Relaxed structures: R-3c LaAlO3(11-20) on I-42d CuInS2(110)

2 cells of LaAlO3(11-20) on 2 of CuInS2(110), with [2-201] along [1-10]; the film is strained by +4.0% and +2.8% in the plane and −1.4% along its normal. The learned potential PET-MAD placed the film on the substrate, for up to three pairs of terminations. DFT then relaxed up to 6 Å on each side of the interface, with the rest of the substrate held and the rest of the film rigid, and the same atoms of each slab alone.

The interface (28 Al, 24 Cu, 24 In, 28 La, 84 O and 48 S atoms), relaxed in r2SCAN+rVV10:
236
Lattice="4.4591 6.3681 0 -9.0945 6.3681 0 0 0 53.76" pbc="T T F"
S 1.046 3.769 6.572
S -1.272 10.137 6.572
S -1.075 0.843 6.696
S -3.393 7.211 6.696
In -5.427 5.997 7.305
In 1.35 5.997 7.305
Cu -0.854 2.984 7.372
Cu -3.172 9.352 7.372
Cu -4.719 3.312 8.554
Cu 2.058 3.312 8.554
S -2.435 3.916 8.642
S -4.753 10.284 8.642
In -9.027 6.399 8.722
In -2.251 6.399 8.722
S -6.765 7.344 8.861
S 0.012 7.344 8.861
S -5.639 4.064 10.547
S 1.138 4.064 10.547
In -1.183 3.179 10.656
Cu -5.688 6.367 10.656
Cu 1.089 6.367 10.656
In -3.501 9.547 10.656
S -3.504 7.072 10.781
S 3.273 7.072 10.781
S -6.908 7.072 12.493
S -0.131 7.072 12.493
Cu 0 0 12.606
In -4.547 3.184 12.606
In 2.229 3.184 12.606
Cu -2.318 6.368 12.606
S -2.231 4.072 12.719
S -4.549 10.441 12.719
S -1.072 0.888 14.436
S -3.39 7.256 14.436
Cu -1.159 3.184 14.549
In -5.706 6.368 14.549
In 1.071 6.368 14.549
Cu -3.477 9.552 14.549
S 1.028 3.888 14.662
S -1.29 10.256 14.662
S -2.36 3.888 16.38
S -4.678 10.256 16.38
In 0 0 16.493
Cu -4.547 3.184 16.493
Cu 2.23 3.184 16.493
In -2.318 6.368 16.493
S -6.778 7.256 16.606
S -0.001 7.257 16.606
S -5.619 4.072 18.323
S 1.157 4.073 18.323
In -1.159 3.184 18.436
Cu -5.706 6.368 18.436
Cu 1.071 6.368 18.436
In -3.477 9.552 18.436
S -3.519 7.072 18.549
S 3.257 7.072 18.549
S -6.908 7.072 20.267
S -0.131 7.072 20.267
Cu 0 0 20.38
In -4.547 3.184 20.38
In 2.23 3.184 20.38
Cu -2.318 6.368 20.38
S -2.231 4.072 20.493
S -4.549 10.441 20.493
S -1.072 0.888 22.21
S -3.39 7.256 22.21
Cu -1.159 3.184 22.323
In -5.706 6.368 22.323
In 1.071 6.368 22.323
Cu -3.477 9.552 22.323
S 1.028 3.888 22.436
S -1.29 10.256 22.436
S -2.363 3.864 24.15
S -4.688 10.242 24.134
In -2.294 6.342 24.248
Cu -6.853 9.539 24.242
Cu -4.54 3.189 24.254
In -4.621 12.718 24.258
S -6.777 7.274 24.387
S 0.003 7.285 24.378
S -5.679 4.154 25.996
S 1.137 4.177 25.981
In -3.445 9.492 26.145
In -1.081 3.142 26.16
Cu -5.775 6.425 26.283
Cu 1.042 6.451 26.258
S -3.523 7.032 26.317
S 3.294 7.05 26.354
Cu -1.898 6.205 27.629
Cu -8.639 6.266 27.728
S -2.273 4.03 28.141
S -4.606 10.431 28.13
In -4.812 3.397 28.173
In 1.97 3.452 28.18
S 0.004 7.24 28.154
S -6.693 7.288 28.21
O 0.2 2.724 29.241
O -4.694 5.323 29.245
O -2.206 9.037 29.349
O 2.04 5.362 29.376
La 2.29 7.816 30.152
La -4.39 7.992 30.177
O -0.029 0.066 30.337
La -6.816 4.93 30.334
O -4.244 3.024 30.415
La -0.148 4.836 30.359
Al 1.081 1.677 30.455
Al -3.505 4.824 30.508
Al 3.339 4.829 30.533
O -2.374 6.455 30.506
Al -1.172 8.048 30.495
O -6.589 9.433 30.555
O 0.137 7.054 31.469
O -4.336 10.364 31.461
O -2.21 4.03 31.614
O -6.877 7.071 31.634
O -0.01 2.343 31.763
O -4.615 5.443 31.795
O 2.455 5.554 31.946
O -2.056 8.764 31.938
O -4.531 7.979 32.782
O 0.027 4.786 32.929
La -4.438 3.192 33.026
Al -1.105 3.213 33.001
La -9.029 6.423 33.032
Al -5.657 6.4 33.005
Al 1.107 6.375 33.013
La -6.848 9.557 33.039
Al -3.431 9.577 32.999
O -2.297 1.658 33.097
La -2.325 6.422 33.057
O -6.842 4.836 33.184
O -0.217 7.19 34.196
O -4.777 10.346 34.191
O 0.089 2.468 34.318
O -4.435 5.713 34.326
O -2.183 4.078 34.353
O -6.704 7.293 34.351
O 2.057 5.634 34.498
O -2.517 8.768 34.481
O -4.518 3.217 35.496
O -9.065 6.401 35.496
La -0.016 4.811 35.64
La -4.563 7.995 35.64
La -2.245 1.627 35.674
La -6.792 4.811 35.674
Al -3.403 4.81 35.657
Al -7.951 7.994 35.657
Al -1.174 7.994 35.656
Al -5.721 11.178 35.656
O -2.29 6.402 35.815
O -6.837 9.586 35.815
O -0.134 2.369 36.891
O -4.681 5.553 36.891
O 0.106 7.248 36.889
O -4.442 10.432 36.889
O -2.409 3.961 37.059
O 2.381 5.657 37.061
O -6.956 7.145 37.059
O -2.166 8.841 37.061
O -0.014 4.809 38.134
O -4.562 7.993 38.134
La -4.519 3.219 38.278
Al -1.13 3.217 38.294
La -9.066 6.403 38.278
Al -5.677 6.402 38.294
La -2.289 6.404 38.311
Al 1.1 6.402 38.294
La -6.836 9.588 38.311
Al -3.447 9.586 38.294
O -2.246 1.626 38.452
O -6.793 4.81 38.452
O 0.15 2.472 39.526
O -4.397 5.656 39.526
O -0.178 7.145 39.529
O -4.725 10.329 39.529
O -2.122 4.065 39.699
O 2.095 5.553 39.696
O -6.669 7.249 39.699
O -2.453 8.737 39.696
O -4.518 3.217 40.771
O -9.065 6.401 40.771
La -2.245 1.627 40.949
La -6.792 4.811 40.949
Al -3.403 4.81 40.932
La -0.016 4.811 40.916
Al -7.951 7.994 40.932
La -4.563 7.995 40.916
Al -1.174 7.994 40.931
Al -5.721 11.178 40.931
O -2.29 6.402 41.09
O -6.837 9.586 41.09
O -0.19 2.44 42.083
O -4.738 5.624 42.083
O 2.292 5.716 42.217
O -2.255 8.9 42.217
O 0.029 7.303 42.266
O -4.518 10.487 42.266
O -2.456 3.984 42.391
O -7.004 7.168 42.391
O -0.112 4.87 43.453
O -4.659 8.055 43.453
La -4.523 3.198 43.56
Al -1.135 3.205 43.571
La -9.07 6.382 43.56
Al -5.682 6.389 43.571
La -2.186 6.365 43.571
Al 1.122 6.405 43.573
La -6.733 9.55 43.571
Al -3.425 9.589 43.573
O -2.199 1.599 43.717
O -6.746 4.783 43.717
O 0.222 2.439 44.622
O -4.326 5.623 44.622
O 2.209 5.425 44.706
O -2.338 8.609 44.706
O -0.001 7.145 45.054
O -4.548 10.329 45.054
O -2.142 3.957 45.161
O -6.69 7.141 45.161
O -0.012 0.047 46.081
Al 1.051 1.748 46.084
O -4.559 3.231 46.081
Al -3.496 4.932 46.084
Al 3.21 4.882 46.109
Al -1.338 8.066 46.109
La -2.097 1.535 46.284
La -6.644 4.719 46.284
La 0.118 4.73 46.255
O -2.199 6.351 46.268
La -4.429 7.914 46.255
O -6.746 9.536 46.268
O -0.192 2.565 47.164
O -4.739 5.749 47.164
O 2.02 5.769 47.215
O -2.527 8.953 47.215

The strained slab of R-3c LaAlO3(11-20) alone (28 Al, 28 La and 84 O atoms), relaxed in r2SCAN+rVV10:
140
Lattice="4.4591 6.3681 0 -9.0945 6.3681 0 0 0 32" pbc="T T F"
O -0.228 2.594 7.08
O -4.776 5.778 7.08
O 2.015 5.768 7.137
O -2.533 8.952 7.137
La -2.158 1.573 8.03
O -4.418 3.159 8.01
La 0.091 4.737 7.998
La -6.705 4.757 8.03
O -8.965 6.343 8.01
La -4.456 7.921 7.998
Al 0.954 1.707 8.175
O 2.212 3.242 8.198
Al -3.594 4.891 8.174
Al 3.257 4.951 8.202
O -2.335 6.426 8.198
Al -1.29 8.135 8.203
O 0.067 7.146 9.133
O -4.481 10.33 9.133
O -2.235 3.978 9.221
O -6.782 7.162 9.221
O -0.034 2.238 9.582
O -4.58 5.422 9.582
O 2.451 5.641 9.671
O -2.096 8.825 9.672
O 0.03 4.786 10.557
O -4.518 7.97 10.557
La -4.441 3.192 10.73
Al -1.115 3.227 10.717
La -8.989 6.376 10.73
Al -5.663 6.412 10.717
La -2.3 6.388 10.72
Al 1.082 6.399 10.719
La -6.848 9.572 10.72
Al -3.465 9.583 10.719
O -2.358 1.7 10.832
O -6.905 4.884 10.832
O -0.244 7.173 11.895
O -4.791 10.357 11.896
O -2.203 4.132 12.018
O -6.75 7.316 12.018
O 0.053 2.533 12.069
O -4.494 5.717 12.069
O 2.031 5.637 12.205
O -2.517 8.822 12.205
O 0.022 0.039 13.204
O -4.525 3.223 13.204
La -0.023 4.818 13.349
La -4.571 8.002 13.349
La -2.252 1.634 13.382
Al 1.136 1.632 13.365
La -6.8 4.818 13.382
Al -3.411 4.816 13.365
Al 3.366 4.816 13.364
Al -1.182 8 13.364
O 2.25 3.224 13.523
O -2.297 6.408 13.523
O -0.141 2.376 14.599
O -4.689 5.56 14.599
O 0.098 7.255 14.597
O -4.449 10.439 14.597
O -2.416 3.967 14.767
O 2.373 5.664 14.77
O -6.963 7.151 14.767
O -2.174 8.848 14.77
O -0.022 4.815 15.842
O -4.569 7.999 15.842
La 0.021 0.041 15.986
La -4.527 3.225 15.986
Al -1.137 3.224 16.002
La 2.251 3.226 16.02
Al -5.685 6.408 16.002
La -2.296 6.41 16.02
Al 1.092 6.408 16.002
Al -3.455 9.592 16.002
O -2.253 1.632 16.161
O -6.8 4.816 16.161
O 0.142 2.478 17.235
O -4.405 5.663 17.235
O -0.186 7.152 17.237
O -4.733 10.336 17.237
O -2.13 4.072 17.407
O 2.087 5.559 17.405
O -6.677 7.256 17.407
O -2.46 8.743 17.405
O 0.022 0.039 18.479
O -4.525 3.223 18.479
Al 1.136 1.632 18.64
Al -3.411 4.816 18.64
La -0.023 4.818 18.624
Al 3.366 4.816 18.64
La -4.571 8.002 18.624
Al -1.182 8 18.64
La -2.252 1.634 18.657
La -6.8 4.818 18.657
O 2.25 3.224 18.798
O -2.297 6.408 18.798
O -0.198 2.446 19.791
O -4.745 5.63 19.791
O 2.285 5.722 19.926
O -2.263 8.906 19.926
O 0.022 7.309 19.974
O -4.526 10.493 19.974
O -2.464 3.99 20.099
O -7.011 7.174 20.099
O -0.12 4.877 21.161
O -4.667 8.061 21.161
La -4.531 3.205 21.269
Al -1.143 3.212 21.28
La -9.078 6.389 21.269
Al -5.69 6.396 21.28
La -2.194 6.372 21.28
Al 1.114 6.411 21.281
La -6.741 9.556 21.28
Al -3.433 9.595 21.281
O -2.206 1.605 21.425
O -6.754 4.789 21.425
O 0.214 2.445 22.33
O -4.333 5.629 22.33
O 2.202 5.431 22.415
O -2.346 8.616 22.415
O -0.009 7.151 22.762
O -4.556 10.335 22.762
O -2.15 3.963 22.869
O -6.697 7.147 22.869
O -0.02 0.054 23.789
Al 1.044 1.754 23.792
O -4.567 3.238 23.789
Al -3.504 4.938 23.792
Al 3.202 4.889 23.817
Al -1.345 8.073 23.817
La -2.104 1.541 23.992
La -6.651 4.725 23.992
La 0.111 4.737 23.964
O -2.206 6.358 23.976
La -4.437 7.921 23.964
O -6.754 9.542 23.976
O -0.2 2.571 24.872
O -4.747 5.755 24.872
O 2.013 5.776 24.923
O -2.534 8.96 24.923

The interface (28 Al, 24 Cu, 24 In, 28 La, 84 O and 48 S atoms), relaxed in r2SCAN+rVV10:
236
Lattice="4.4591 6.3681 0 -9.0945 6.3681 0 0 0 56" pbc="T T F"
S 1.046 3.769 7.383
S -1.272 10.137 7.383
S -1.075 0.843 7.507
S -3.393 7.211 7.507
In -5.427 5.997 8.116
In 1.35 5.997 8.116
Cu -0.854 2.984 8.184
Cu -3.172 9.352 8.184
Cu -4.719 3.312 9.365
Cu 2.058 3.312 9.365
S -2.435 3.916 9.453
In -9.027 6.399 9.533
In -2.251 6.399 9.533
S -4.753 10.284 9.453
S -6.765 7.344 9.673
S 0.012 7.344 9.673
S -5.639 4.064 11.358
S 1.138 4.064 11.358
In -1.183 3.179 11.467
Cu -5.688 6.367 11.467
Cu 1.089 6.367 11.467
In -3.501 9.547 11.467
S -3.504 7.072 11.592
S 3.273 7.072 11.592
S -6.908 7.072 13.304
S -0.131 7.072 13.304
Cu 0 0 13.417
In -4.547 3.184 13.417
In 2.229 3.184 13.417
Cu -2.318 6.368 13.417
S -2.231 4.072 13.53
S -4.549 10.441 13.53
S -1.072 0.888 15.248
S -3.39 7.256 15.248
Cu -1.159 3.184 15.36
In -5.706 6.368 15.36
In 1.071 6.368 15.36
Cu -3.477 9.552 15.36
S 1.028 3.888 15.473
S -1.29 10.256 15.473
S -2.36 3.888 17.191
S -4.678 10.256 17.191
In 0 0 17.304
Cu -4.547 3.184 17.304
Cu 2.23 3.184 17.304
In -2.318 6.368 17.304
S -6.778 7.256 17.417
S -0.001 7.257 17.417
S -5.619 4.072 19.135
S 1.157 4.073 19.135
In -1.159 3.184 19.247
Cu -5.706 6.368 19.247
Cu 1.071 6.368 19.247
In -3.477 9.552 19.247
S -3.519 7.072 19.36
S 3.257 7.072 19.36
S -6.908 7.072 21.078
S -0.131 7.072 21.078
Cu 0 0 21.191
In -4.547 3.184 21.191
In 2.23 3.184 21.191
Cu -2.318 6.368 21.191
S -2.231 4.072 21.304
S -4.549 10.441 21.304
S -1.072 0.888 23.022
S -3.39 7.256 23.022
Cu -1.159 3.184 23.134
In -5.706 6.368 23.134
In 1.071 6.368 23.134
Cu -3.477 9.552 23.134
S 1.028 3.888 23.247
S -1.29 10.256 23.247
S -4.768 10.302 24.887
S -2.311 3.876 24.967
Cu 0.002 9.462 24.994
In -0.017 0.04 25.104
In -2.32 6.352 25.077
Cu 2.121 3.285 25.219
S 0.014 7.193 25.226
S -6.811 7.336 25.155
S -5.593 4.164 26.679
In -3.409 9.643 26.82
Cu -5.764 6.442 26.991
In -1.146 3.159 27.054
S 3.211 7.071 27.15
S -3.567 7.165 27.108
S 1.192 4.038 27.203
Cu 1.023 6.37 27.166
Cu -1.972 6.313 28.451
In -4.761 3.345 28.815
In -6.37 9.036 28.792
S -2.396 4.144 28.944
S -6.984 6.716 28.905
S -0.061 7.296 28.944
S -4.445 10.562 28.861
Cu -0.174 0.175 29.144
O -1.277 10.366 30.599
O -1.289 0.905 30.665
O -5.722 8.768 30.901
O -0.96 5.447 31.116
La -1.219 3.243 31.681
La -5.787 6.43 31.669
La 1.022 6.458 31.672
La -3.566 9.64 31.718
Al -0.208 0.203 31.915
O 0.952 1.79 31.91
O -3.573 4.955 31.897
Al -4.744 3.358 31.968
O 3.189 4.859 31.983
Al -2.255 6.332 32.011
O -1.369 8.043 32.004
Al 2.221 3.194 32.059
O -7.886 5.608 32.729
O -3.35 2.428 32.777
O -3.793 7.397 32.804
O 0.82 4.177 32.927
O -5.689 4.052 33.319
O -1.107 0.832 33.366
O -6.055 8.935 33.495
O -1.574 5.799 33.578
O -3.611 9.687 34.327
Al -6.944 4.872 34.449
O 0.928 6.507 34.363
Al -2.394 1.683 34.452
La 0.95 1.727 34.498
O -1.281 3.28 34.539
La -3.591 4.898 34.5
Al -0.181 4.919 34.47
La 3.191 4.904 34.488
O -5.825 6.461 34.535
Al -4.727 8.094 34.458
La -1.336 8.069 34.494
O 1.142 4.08 35.647
O -3.407 7.264 35.623
O 0.758 8.897 35.616
O -3.792 12.075 35.606
O 3.017 7.287 35.936
O -1.533 10.468 35.925
O -1.083 5.645 36.009
O -5.635 8.837 35.985
O 0.988 1.709 36.955
O -3.559 4.893 36.955
Al -0.127 0.117 37.115
Al -4.675 3.301 37.115
La -1.286 3.303 37.133
Al 2.102 3.301 37.115
La -5.834 6.487 37.133
Al -2.445 6.486 37.115
La 0.942 6.487 37.099
La -3.605 9.671 37.099
O 3.216 4.894 37.274
O -1.331 8.078 37.274
O -3.395 2.556 38.348
O -7.942 5.74 38.348
O 0.824 4.045 38.35
O -3.723 7.229 38.35
O -1.12 0.965 38.52
O -5.667 4.149 38.52
O -1.45 5.637 38.518
O -5.998 8.821 38.518
O 0.944 6.485 39.593
O -3.603 9.669 39.593
La 0.987 1.711 39.737
La -3.561 4.895 39.737
Al -2.401 1.709 39.753
Al -6.948 4.893 39.753
Al -0.172 4.893 39.753
La 3.217 4.895 39.77
Al -4.719 8.077 39.753
La -1.331 8.079 39.77
O -1.287 3.302 39.911
O -5.834 6.486 39.911
O 1.108 4.148 40.985
O -3.439 7.332 40.985
O 0.78 8.821 40.988
O -3.767 12.005 40.988
O -1.164 5.741 41.158
O 3.053 7.229 41.155
O -5.711 8.925 41.158
O -1.494 10.413 41.155
O 0.988 1.709 42.23
O -3.559 4.893 42.23
Al -0.127 0.117 42.39
Al -4.675 3.301 42.39
La -1.286 3.303 42.408
Al 2.102 3.301 42.391
La -5.834 6.487 42.408
Al -2.445 6.486 42.391
La 0.942 6.487 42.375
La -3.605 9.671 42.375
O 3.216 4.894 42.549
O -1.331 8.078 42.549
O -3.336 2.478 43.535
O 0.763 4.121 43.535
O -7.883 5.662 43.535
O -3.784 7.305 43.535
O -1.091 0.9 43.866
O -5.638 4.084 43.866
O -1.478 5.702 43.865
O -6.025 8.886 43.865
Al -2.397 1.72 45.028
La 0.989 1.71 45.032
Al -6.944 4.904 45.028
La -3.558 4.894 45.032
Al -0.172 4.88 45.027
La 3.217 4.897 45.022
O 0.949 6.482 44.959
Al -4.719 8.065 45.027
La -1.33 8.081 45.022
O -3.599 9.666 44.959
O -1.286 3.302 45.142
O -5.834 6.486 45.142
O 1.136 4.03 46.056
O -3.411 7.214 46.056
O 0.752 8.931 46.058
O -3.796 12.116 46.058
O -1.171 5.645 46.644
O 3.067 7.324 46.642
O -5.718 8.829 46.644
O -1.481 10.508 46.642
O 0.993 1.705 47.596
Al -4.495 3.152 47.571
Al 1.93 3.448 47.569
O -3.554 4.889 47.596
Al -9.043 6.337 47.571
Al -2.618 6.632 47.569
La -1.283 3.304 47.716
O 3.217 4.892 47.686
La -5.83 6.488 47.716
La 0.945 6.489 47.736
O -1.33 8.076 47.686
La -3.603 9.673 47.736
O -3.26 2.322 48.627
O 0.69 4.276 48.622
O -7.807 5.506 48.627
O -3.858 7.46 48.622

The strained slab of R-3c LaAlO3(11-20) alone (28 Al, 28 La and 84 O atoms), relaxed in r2SCAN+rVV10:
140
Lattice="4.4591 6.3681 0 -9.0945 6.3681 0 0 0 32" pbc="T T F"
O -1.547 1.105 7.122
O -6.095 4.289 7.122
O -1.046 5.524 7.124
O -5.593 8.709 7.124
La -1.295 3.316 8.006
La -5.843 6.501 8.006
La 0.934 6.501 8.019
La -3.613 9.685 8.019
O 0.975 1.727 8.059
O -3.573 4.911 8.059
O 3.207 4.907 8.147
O -1.34 8.091 8.147
Al -0.315 0.282 8.176
Al -4.862 3.467 8.176
Al -2.277 6.35 8.176
Al -6.825 9.534 8.176
O -3.414 2.475 9.094
O 0.822 4.161 9.098
O -7.961 5.659 9.094
O -3.725 7.345 9.097
O -1.1 0.861 9.69
O -5.648 4.044 9.69
O -1.496 5.77 9.69
O -6.043 8.954 9.69
O 0.931 6.502 10.595
O -3.616 9.686 10.595
Al -2.414 1.711 10.717
La 0.975 1.727 10.729
Al -6.962 4.895 10.717
La -3.572 4.91 10.729
Al -0.18 4.923 10.717
La 3.206 4.909 10.713
Al -4.727 8.107 10.717
La -1.342 8.092 10.713
O -1.295 3.315 10.777
O -5.843 6.499 10.776
O 1.128 4.096 11.876
O -3.419 7.28 11.876
O 0.736 8.906 11.875
O -3.811 12.091 11.874
O -1.117 5.678 12.21
O 2.98 7.323 12.211
O -5.664 8.862 12.21
O -1.567 10.508 12.211
O 0.977 1.724 13.2
O -3.571 4.908 13.2
La 0.931 6.503 13.345
La -3.616 9.687 13.345
Al -0.139 0.133 13.36
Al -4.686 3.317 13.36
La -1.298 3.319 13.378
Al 2.091 3.317 13.361
La -5.845 6.503 13.378
Al -2.456 6.501 13.361
O 3.205 4.909 13.519
O -1.343 8.093 13.519
O -3.407 2.572 14.593
O 0.813 4.061 14.595
O -7.954 5.756 14.593
O -3.734 7.245 14.595
O -1.131 0.981 14.766
O -5.678 4.165 14.766
O -1.462 5.652 14.763
O -6.009 8.836 14.763
O 0.932 6.5 15.838
O -3.615 9.684 15.838
Al -2.412 1.725 15.998
La 0.975 1.727 15.982
Al -6.96 4.909 15.998
La -3.572 4.911 15.982
Al -0.183 4.909 15.998
La 3.205 4.911 16.016
Al -4.73 8.093 15.998
La -1.342 8.095 16.016
O -1.299 3.317 16.157
O -5.846 6.501 16.157
O 1.097 4.164 17.231
O -3.451 7.348 17.231
O 0.769 8.837 17.233
O -3.778 12.021 17.233
O -1.175 5.757 17.403
O 3.042 7.244 17.401
O -5.723 8.941 17.403
O -1.506 10.428 17.401
O 0.977 1.724 18.476
O -3.571 4.908 18.476
Al -0.139 0.133 18.636
Al -4.686 3.317 18.636
Al 2.091 3.317 18.636
Al -2.456 6.501 18.636
La 0.931 6.503 18.62
La -3.616 9.687 18.62
La -1.298 3.319 18.653
La -5.845 6.503 18.653
O 3.205 4.909 18.794
O -1.343 8.093 18.794
O -3.348 2.494 19.781
O 0.752 4.136 19.78
O -7.895 5.678 19.781
O -3.796 7.32 19.78
O -1.102 0.916 20.111
O -5.649 4.1 20.111
O -1.489 5.718 20.11
O -6.036 8.902 20.11
O 0.937 6.498 21.205
O -3.61 9.682 21.205
Al -2.408 1.736 21.273
La 0.978 1.726 21.277
Al -6.955 4.92 21.273
La -3.569 4.91 21.277
Al -0.183 4.896 21.272
La 3.206 4.912 21.267
Al -4.73 8.08 21.272
La -1.341 8.096 21.267
O -1.298 3.318 21.388
O -5.845 6.502 21.388
O 1.125 4.046 22.302
O -3.422 7.23 22.302
O 0.74 8.947 22.304
O -3.807 12.131 22.304
O -1.183 5.661 22.889
O 3.055 7.34 22.888
O -5.73 8.845 22.889
O -1.492 10.524 22.888
O 0.982 1.72 23.841
Al -4.507 3.168 23.816
Al 1.918 3.464 23.815
O -3.566 4.904 23.841
Al -9.054 6.352 23.816
Al -2.629 6.648 23.815
O 3.206 4.908 23.931
O -1.341 8.092 23.931
La -1.294 3.319 23.962
La -5.842 6.503 23.962
La 0.933 6.504 23.981
La -3.614 9.688 23.981
O -3.271 2.338 24.873
O 0.678 4.292 24.867
O -7.818 5.522 24.873
O -3.869 7.476 24.867

The interface (28 Al, 24 Cu, 24 In, 28 La, 84 O and 48 S atoms), relaxed in r2SCAN+rVV10:
236
Lattice="4.4591 6.3681 0 -9.0945 6.3681 0 0 0 56" pbc="T T F"
S 1.046 3.769 7.361
S -1.272 10.137 7.361
S -1.075 0.843 7.485
S -3.393 7.211 7.485
In -5.427 5.997 8.093
In 1.35 5.997 8.093
Cu -0.854 2.984 8.161
Cu -3.172 9.352 8.161
Cu -4.719 3.312 9.343
Cu 2.058 3.312 9.343
S -2.435 3.916 9.43
S -4.753 10.284 9.43
In -9.027 6.399 9.51
In -2.251 6.399 9.51
S -6.765 7.344 9.65
S 0.012 7.344 9.65
S -5.639 4.064 11.336
S 1.138 4.064 11.336
In -1.183 3.179 11.445
Cu -5.688 6.367 11.445
Cu 1.089 6.367 11.445
In -3.501 9.547 11.445
S -3.504 7.072 11.57
S 3.273 7.072 11.57
S -6.908 7.072 13.282
S -0.131 7.072 13.282
Cu 0 0 13.395
In -4.547 3.184 13.395
In 2.229 3.184 13.395
Cu -2.318 6.368 13.395
S -2.231 4.072 13.507
S -4.549 10.441 13.507
S -1.072 0.888 15.225
S -3.39 7.256 15.225
Cu -1.159 3.184 15.338
In -5.706 6.368 15.338
In 1.071 6.368 15.338
Cu -3.477 9.552 15.338
S 1.028 3.888 15.451
S -1.29 10.256 15.451
S -2.36 3.888 17.169
S -4.678 10.256 17.169
In 0 0 17.281
Cu -4.547 3.184 17.281
Cu 2.23 3.184 17.281
In -2.318 6.368 17.281
S -6.778 7.256 17.394
S -0.001 7.257 17.394
S -5.619 4.072 19.112
S 1.157 4.073 19.112
In -1.159 3.184 19.225
Cu -5.706 6.368 19.225
Cu 1.071 6.368 19.225
In -3.477 9.552 19.225
S -3.519 7.072 19.338
S 3.257 7.072 19.338
S -6.908 7.072 21.056
S -0.131 7.072 21.056
Cu 0 0 21.169
In -4.547 3.184 21.169
In 2.23 3.184 21.169
Cu -2.318 6.368 21.169
S -2.231 4.072 21.281
S -4.549 10.441 21.281
S -1.072 0.888 22.999
S -3.39 7.256 22.999
Cu -1.159 3.184 23.112
In -5.706 6.368 23.112
In 1.071 6.368 23.112
Cu -3.477 9.552 23.112
S 1.028 3.888 23.225
S -1.29 10.256 23.225
S -2.453 3.928 24.867
S -4.631 10.236 24.947
Cu -6.776 9.454 24.969
In -2.337 6.403 25.081
S -0.037 7.331 25.133
In -4.642 12.713 25.053
Cu -4.659 3.28 25.196
S -6.766 7.185 25.204
S 1.172 4.15 26.65
In -1.101 3.264 26.804
Cu 1.003 6.43 26.97
In -3.473 9.517 27.04
Cu -5.755 6.352 27.141
S -3.571 7.059 27.127
S 3.202 7.152 27.085
S -5.592 4.021 27.182
Cu -8.758 6.296 28.428
In 2.011 3.337 28.783
S -2.144 4.168 28.85
In 0.393 9.002 28.764
S -0.219 6.683 28.887
S -6.844 7.28 28.914
S -4.727 10.5 28.93
Cu -2.488 6.553 29.123
O 1.062 4.023 30.561
O -3.596 7.312 30.631
O 1.015 8.712 30.873
O -3.286 11.762 31.089
La -5.77 6.416 31.615
La -1.291 3.221 31.686
La 0.949 6.385 31.697
La -3.577 9.574 31.706
O -3.691 4.865 31.828
O 0.85 1.672 31.87
Al 1.962 3.285 31.936
Al -2.592 6.507 31.885
O 3.224 4.903 31.971
O -1.358 8.109 32.003
Al -0.106 9.562 32.029
Al -4.57 12.689 31.973
O -1.245 5.494 32.744
O 2.982 7.395 32.836
O -5.801 8.686 32.799
O -5.935 4.188 32.968
O 0.983 3.979 33.251
O -3.533 7.114 33.304
O -3.636 2.676 33.429
O -8.284 5.885 33.525
O 0.863 6.464 34.298
O -3.671 9.642 34.309
Al -0.159 4.849 34.444
Al -4.707 8.027 34.445
Al 1.985 8.049 34.443
La 0.943 1.701 34.482
La -3.627 4.895 34.476
La 3.208 4.864 34.486
La -1.364 8.063 34.493
Al -2.562 11.245 34.461
O -1.276 3.26 34.554
O -5.847 6.456 34.587
O -1.336 5.748 35.697
O 3.16 7.124 35.697
O -5.881 8.939 35.705
O -1.392 10.312 35.727
O 0.979 4.202 35.815
O -3.568 7.387 35.827
O 0.887 8.67 35.876
O -3.654 11.837 35.907
O 0.953 1.674 36.947
O -3.594 4.858 36.947
La -1.321 3.269 37.125
Al 2.067 3.267 37.108
La -5.869 6.453 37.125
Al -2.48 6.451 37.108
La 0.908 6.452 37.092
Al 4.297 6.451 37.108
La -3.64 9.637 37.092
Al -0.251 9.635 37.108
O 3.181 4.859 37.266
O -1.366 8.043 37.266
O -3.43 2.522 38.34
O 0.79 4.011 38.343
O -7.977 5.705 38.34
O -3.758 7.195 38.343
O -1.155 0.93 38.513
O -5.702 4.115 38.513
O -1.485 5.602 38.51
O -6.033 8.786 38.51
O 0.909 6.45 39.585
O -3.638 9.634 39.585
La 0.952 1.676 39.73
La -3.596 4.861 39.73
Al -0.207 4.859 39.745
Al -4.754 8.043 39.745
Al 2.023 8.043 39.746
Al -2.524 11.227 39.746
La 3.182 4.861 39.763
La -1.366 8.045 39.763
O -1.322 3.267 39.904
O -5.869 6.451 39.904
O 1.073 4.114 40.978
O -3.474 7.298 40.978
O 0.745 8.787 40.98
O -3.802 11.971 40.98
O 3.018 7.194 41.148
O -1.529 10.378 41.148
O -1.199 5.707 41.15
O -5.746 8.891 41.15
O 0.953 1.674 42.223
O -3.594 4.858 42.223
La -1.321 3.269 42.4
Al 2.067 3.267 42.383
La -5.869 6.453 42.4
Al -2.48 6.451 42.383
La 0.908 6.452 42.367
Al 4.297 6.451 42.383
La -3.64 9.637 42.367
Al -0.251 9.635 42.383
O 3.181 4.859 42.541
O -1.366 8.043 42.541
O -1.279 1.036 43.626
O -5.826 4.22 43.626
O -1.362 5.498 43.625
O -5.909 8.682 43.625
O -3.562 2.577 43.764
O 0.92 3.953 43.766
O -8.109 5.761 43.764
O -3.628 7.137 43.766
O 0.912 6.446 44.918
O -3.635 9.63 44.918
La 0.952 1.678 45.017
La -3.595 4.862 45.017
Al -0.235 4.865 45.022
La 3.185 4.863 45.028
Al -4.783 8.049 45.022
La -1.362 8.047 45.028
Al 2.053 8.037 45.024
Al -2.495 11.221 45.024
O -1.318 3.267 45.164
O -5.865 6.451 45.164
O -1.42 5.808 46.101
O 3.241 7.093 46.098
O -5.967 8.992 46.101
O -1.307 10.277 46.098
O 0.878 4.168 46.606
O -3.669 7.352 46.606
O 0.943 8.724 46.593
O -3.604 11.909 46.593
O 0.958 1.664 47.595
O -3.589 4.848 47.595
Al -2.266 6.338 47.589
Al 4.088 6.57 47.588
Al -6.813 9.522 47.589
Al -0.459 9.755 47.588
La -1.326 3.274 47.71
O 3.186 4.861 47.73
La -5.873 6.458 47.71
La 0.912 6.453 47.734
O -1.361 8.045 47.73
La -3.635 9.637 47.734
O -1.069 5.441 48.644
O 2.885 7.468 48.638
O -5.616 8.625 48.644
O -1.662 10.652 48.638
